Relaxed surfaces of Mg3TeO6 (R3)

Miller indices refer to the conventional cell with roughly a = 5.2 Å, c = 13.8 Å. A slab's termination, or an adsorbate's site, needn't be the most stable one. Unless it was free, the lattice is the bulk crystal's, which may come from another functional.

A (0001) slab (9 Mg, 18 O and 3 Te atoms), relaxed in r2SCAN with the first 10 atoms held:
30
Lattice="5.1462 0 0 -2.5731 4.4568 0 0 0 27.4692" pbc="T T F"
Mg 0 2.971 11.773
O -0.725 1.313 12.682
O 1.798 3.172 12.682
O -1.073 4.428 12.682
Mg 2.573 1.486 13.475
Te 0 0 13.923
O 3.503 0.157 14.902
O 0.957 1.345 14.902
O 3.259 2.955 14.902
Mg 0 2.971 15.696
Mg 0 0 7.742
O 1.851 0.124 8.053
O 4.113 1.541 8.053
O 1.755 2.791 8.053
Mg 0 2.971 8.946
Te 2.573 1.486 9.196
O 3.295 0.011 10.241
O 0.936 1.598 10.241
O 3.489 2.848 10.241
Mg 0 0 11.114
Mg 2.573 1.486 16.382
O -0.779 1.662 17.309
O 1.523 2.951 17.309
O -0.744 4.3 17.309
Mg 0 0 18.291
Te 0 2.971 18.525
O 0.688 1.526 19.532
O -1.595 3.098 19.532
O 0.908 4.289 19.532
Mg 2.573 1.486 19.781
